Relaxed point defects in Ti4ZnAl11 (P4mm)

Each is one defect in a periodic cell, named by the atoms that it adds and removes. Nearby atoms may have rearranged, and its site needn't be the most stable one. Unless it was free, the lattice is the bulk crystal's, which may come from another functional.

One Ti vacancy (Al55Ti19Zn5), relaxed in r2SCAN:
79
Lattice="-3.8833 -7.7665 0 -7.7665 3.8833 0 3.8833 0 -16.4349" pbc="T T T"
Al 0.005 -5.851 -14.53
Al -3.883 -5.825 -14.532
Al -5.85 -3.888 -14.529
Al -1.932 -3.896 -14.522
Al -3.896 -1.951 -14.522
Al 0.013 -1.932 -14.522
Al -5.825 0 -14.532
Al -1.951 0.012 -14.522
Al 1.967 0.005 -14.53
Al -3.887 1.968 -14.53
Ti -3.863 -3.896 -12.551
Ti 0.012 -3.863 -12.551
Ti -3.895 -0.02 -12.551
Al -1.929 -5.833 -12.465
Ti -7.766 -3.884 -12.54
Al -5.833 -1.955 -12.465
Al -1.942 -1.942 -12.462
Al 1.95 -1.929 -12.465
Ti -0.019 0.012 -12.55
Al -1.954 1.95 -12.465
Al -3.883 -5.825 -10.387
Al -5.821 -3.885 -10.385
Al -1.941 -3.883 -10.39
Al -7.765 -1.938 -10.384
Al -3.883 -1.942 -10.39
Al 0 -1.941 -10.391
Al -5.825 0 -10.387
Al -1.942 0 -10.392
Al 1.937 0.001 -10.386
Al -3.884 1.937 -10.384
Al -7.768 -3.884 -8.32
Al -3.882 -3.884 -8.324
Al 0 -3.881 -8.323
Al -3.883 -0.001 -8.324
Al -0.001 0 -8.324
Ti -5.826 -5.824 -8.203
Ti -1.94 -5.827 -8.203
Ti -5.827 -1.944 -8.207
Ti -1.942 -1.941 -8.203
Ti -5.825 1.943 -8.203
Al -3.883 -5.829 -6.245
Al -9.713 -3.883 -6.243
Al -5.825 -3.884 -6.246
Al -1.942 -3.884 -6.243
Al -7.767 -1.943 -6.246
Al -3.884 -1.941 -6.248
Al 0 -1.937 -6.245
Al -5.826 0 -6.248
Al -1.937 0.001 -6.244
Al -3.884 1.942 -6.241
Ti -5.82 -5.829 -4.332
Ti -1.946 -5.829 -4.332
Zn -7.766 -3.882 -4.263
Zn -3.885 -3.883 -4.263
Ti -5.825 -1.941 -4.35
Ti -1.938 -1.937 -4.333
Zn -7.766 0 -4.263
Zn -3.884 -0.001 -4.263
Ti -5.83 1.946 -4.332
Zn -0.001 -0.001 -4.215
Al -3.888 -5.775 -2.251
Al -7.762 1.892 -2.251
Al -9.658 -3.879 -2.25
Al -5.855 -3.881 -2.229
Al -1.941 -3.883 -2.212
Al -3.886 -1.972 -2.23
Al -7.765 -1.911 -2.23
Al -5.793 -0.002 -2.229
Al -1.991 -0.004 -2.25
Al -3.884 1.942 -2.212
Al -5.769 -5.883 -0.169
Al -9.766 -1.996 -0.168
Al -5.824 -1.942 -0.178
Al -1.883 -1.886 -0.169
Al -5.879 2 -0.169
Ti -7.77 -3.883 -0.021
Ti -3.883 -3.887 -0.021
Ti -7.767 0.004 -0.021
Ti -3.88 0.001 -0.022

One Zn vacancy (Al55Ti20Zn4), relaxed in r2SCAN:
79
Lattice="-3.8833 -7.7665 0 -7.7665 3.8833 0 3.8833 0 -16.4349" pbc="T T T"
Al -3.883 -5.823 -14.519
Al 0 -5.825 -14.518
Al -5.823 -3.883 -14.519
Al -1.943 -3.885 -14.518
Al -3.884 -1.944 -14.519
Al -0.002 -1.942 -14.515
Al -5.825 -0.003 -14.515
Al -1.941 0 -14.518
Al 1.942 0.003 -14.515
Al -3.88 1.941 -14.515
Ti -7.767 -3.883 -12.554
Ti -3.882 -3.883 -12.553
Ti 0.001 -3.884 -12.552
Ti -3.881 0 -12.553
Ti -0.001 -0.002 -12.552
Al -1.943 -5.825 -12.451
Al -5.824 -1.942 -12.452
Al -1.941 1.942 -12.451
Al -1.942 -1.943 -12.45
Al 1.942 -1.943 -12.448
Al -3.883 -5.825 -10.378
Al -5.826 -3.884 -10.381
Al -1.942 -3.884 -10.379
Al -7.765 -1.942 -10.379
Al -3.884 -1.942 -10.378
Al 0.001 -1.943 -10.377
Al -5.825 0 -10.378
Al -1.942 0.001 -10.378
Al 1.941 0.001 -10.38
Al -3.883 1.942 -10.379
Al -7.767 -3.883 -8.315
Al -3.89 -3.883 -8.31
Al 0 -3.889 -8.309
Al -3.884 0.006 -8.309
Al 0.006 0 -8.309
Ti -5.827 -5.823 -8.207
Ti -1.94 -5.826 -8.207
Ti -5.828 -1.944 -8.207
Ti -1.943 -1.942 -8.204
Ti -5.824 1.943 -8.206
Al -3.884 -5.825 -6.252
Al -5.825 0 -6.252
Al -9.68 -3.888 -6.214
Al -5.853 -3.879 -6.213
Al -1.943 -3.886 -6.245
Al -7.772 -1.97 -6.214
Al -3.887 -1.94 -6.245
Al 0.002 -1.943 -6.245
Al -1.941 0.003 -6.245
Al -3.879 1.97 -6.214
Ti -5.792 -5.841 -4.336
Ti -1.974 -5.809 -4.336
Zn -3.916 -3.868 -4.269
Ti -5.809 -1.908 -4.336
Ti -1.942 -1.941 -4.337
Zn -7.781 -0.032 -4.269
Zn -3.869 0.032 -4.268
Zn 0.032 -0.014 -4.269
Ti -5.84 1.91 -4.336
Al -9.707 -3.886 -2.251
Al -5.825 -3.88 -2.251
Al -7.77 -1.943 -2.251
Al -3.88 1.944 -2.251
Al -3.884 -5.825 -2.228
Al -1.948 -3.878 -2.229
Al -3.879 -1.934 -2.23
Al -5.824 0 -2.227
Al -1.934 -0.005 -2.229
Al -7.772 1.935 -2.23
Al -5.824 -5.824 -0.191
Al -9.708 -1.943 -0.192
Al -5.826 -1.941 -0.193
Al -1.941 -1.942 -0.186
Al -5.824 1.942 -0.192
Ti -7.767 -3.883 -0.045
Ti -3.888 -3.88 -0.019
Ti -7.77 -0.004 -0.019
Ti -3.88 0.004 -0.019
Ti 0.004 -0.003 -0.019

One Al vacancy (Al54Ti20Zn5), relaxed in r2SCAN:
79
Lattice="-3.8833 -7.7665 0 -7.7665 3.8833 0 3.8833 0 -16.4349" pbc="T T T"
Al -3.88 -5.823 -14.51
Al 0.027 -5.827 -14.461
Al -5.822 -3.856 -14.461
Al -1.942 -3.883 -14.512
Al -3.911 -1.939 -14.461
Al -0.004 -1.943 -14.51
Al -5.827 -0.027 -14.461
Al -1.943 0.003 -14.51
Al 1.943 -0.004 -14.51
Al -3.883 1.942 -14.512
Ti -7.805 -3.926 -12.558
Ti -3.84 -3.922 -12.558
Ti -0.043 -3.845 -12.558
Ti -3.844 0.044 -12.558
Ti 0.001 0 -12.552
Al -1.907 -5.835 -12.45
Al -1.977 -1.931 -12.45
Al 1.931 -1.977 -12.45
Al -1.931 1.976 -12.45
Al -3.881 -5.827 -10.385
Al -5.826 -3.865 -10.429
Al -1.943 -3.884 -10.387
Al -7.749 -1.94 -10.428
Al -3.9 -1.943 -10.429
Al -0.001 -1.939 -10.385
Al -5.824 -0.018 -10.429
Al -1.94 0.001 -10.386
Al 1.939 -0.001 -10.386
Al -3.883 1.942 -10.386
Al -7.764 -3.88 -8.342
Al -3.886 -3.88 -8.341
Al 0.002 -3.886 -8.341
Al -3.887 -0.002 -8.343
Al 0 0 -8.33
Ti -5.824 -5.822 -8.209
Ti -1.94 -5.825 -8.209
Ti -5.825 -1.941 -8.236
Ti -1.945 -1.941 -8.209
Ti -5.826 1.939 -8.209
Al -3.884 -5.823 -6.251
Al -9.706 -3.883 -6.252
Al -5.825 -3.882 -6.254
Al -1.942 -3.883 -6.254
Al -7.765 -1.941 -6.254
Al -3.885 -1.942 -6.254
Al 0 -1.944 -6.251
Al -5.825 -0.002 -6.254
Al -1.944 -0.001 -6.251
Al -3.884 1.942 -6.253
Ti -5.827 -5.827 -4.34
Ti -1.942 -5.824 -4.342
Zn -7.766 -3.883 -4.27
Zn -3.885 -3.883 -4.27
Ti -5.824 -1.941 -4.341
Ti -1.941 -1.942 -4.34
Zn -7.766 0.001 -4.27
Zn -3.884 -0.001 -4.268
Zn 0 -0.001 -4.268
Ti -5.823 1.942 -4.34
Al -3.885 -5.824 -2.228
Al -9.708 -3.884 -2.227
Al -5.825 -3.883 -2.224
Al -1.94 -3.882 -2.227
Al -7.766 -1.942 -2.229
Al -3.884 -1.943 -2.223
Al -5.826 0 -2.222
Al -1.94 -0.001 -2.222
Al -7.767 1.942 -2.224
Al -3.884 1.943 -2.222
Al -5.819 -5.824 -0.16
Al -9.708 -1.942 -0.179
Al -5.831 -1.942 -0.16
Al -1.941 -1.947 -0.159
Al -5.826 1.947 -0.159
Ti -11.643 -3.878 -0.005
Ti -7.772 -3.875 -0.005
Ti -3.878 -3.89 -0.006
Ti -7.775 -0.005 -0.006
Ti -3.884 0 -0.012

One interstitial H atom (Al44HTi16Zn4), relaxed in r2SCAN with the lattice free:
65
Lattice="7.7625 0 0 7.7625 7.7625 0 -19.4063 -19.4063 16.4825" pbc="T T T"
Al -0.002 -1.949 1.93
Al 3.879 -1.948 1.926
Al 1.938 -0.009 1.93
Al 5.82 -0.009 1.93
Al 3.879 1.93 1.926
Al 7.761 1.932 1.93
Al 5.822 3.873 1.926
Al 9.7 3.873 1.926
Ti -3.883 -3.89 3.897
Ti -0.002 -3.89 3.903
Ti -0.002 -0.009 3.909
Ti 3.879 -0.009 3.903
Al -1.943 -1.949 3.993
Al 1.939 -1.949 3.993
Al 1.939 1.932 3.993
Al 5.82 1.932 3.993
Al -3.883 -5.831 6.067
Al -0.002 -5.831 6.066
Al -1.942 -3.89 6.067
Al 1.938 -3.89 6.067
Al -0.002 -1.949 6.066
Al 3.879 -1.949 6.067
Al 1.938 -0.009 6.066
Al 5.82 -0.009 6.066
Al -7.764 -7.771 8.134
Al -3.883 -7.771 8.135
Al -3.883 -3.89 8.135
Al -0.002 -3.89 8.135
Ti -5.825 -5.832 8.236
Ti -1.941 -5.832 8.236
Ti -1.941 -1.948 8.236
Ti 1.937 -1.948 8.236
Al -9.704 -11.652 10.205
Al -5.825 -11.652 10.205
Al -7.764 -9.713 10.211
Al -3.883 -9.71 10.205
Al -5.822 -7.771 10.211
Al -1.944 -7.771 10.211
Al -3.883 -5.832 10.205
Al -0.002 -5.829 10.211
Ti -13.583 -13.59 12.14
Ti -9.708 -13.59 12.14
Zn -11.646 -11.652 12.137
Ti -9.708 -9.715 12.14
Ti -5.821 -9.715 12.14
Zn -7.764 -11.652 12.165
Zn -7.764 -7.771 12.183
Zn -3.883 -7.771 12.165
Al -13.607 -15.534 14.244
Al -9.684 -15.534 14.244
Al -11.646 -13.651 14.215
Al -7.764 -13.614 14.244
Al -9.647 -11.652 14.215
Al -5.882 -11.652 14.215
Al -7.764 -9.691 14.244
Al -3.883 -9.654 14.215
H -11.646 -11.652 14.66
Al -17.462 -17.468 16.31
Al -13.592 -17.468 16.31
Al -13.592 -13.599 16.31
Al -9.699 -13.599 16.31
Ti -11.646 -15.534 16.445
Ti -11.646 -11.652 16.445
Ti -7.764 -11.652 16.445
Ti -15.527 -15.534 16.456
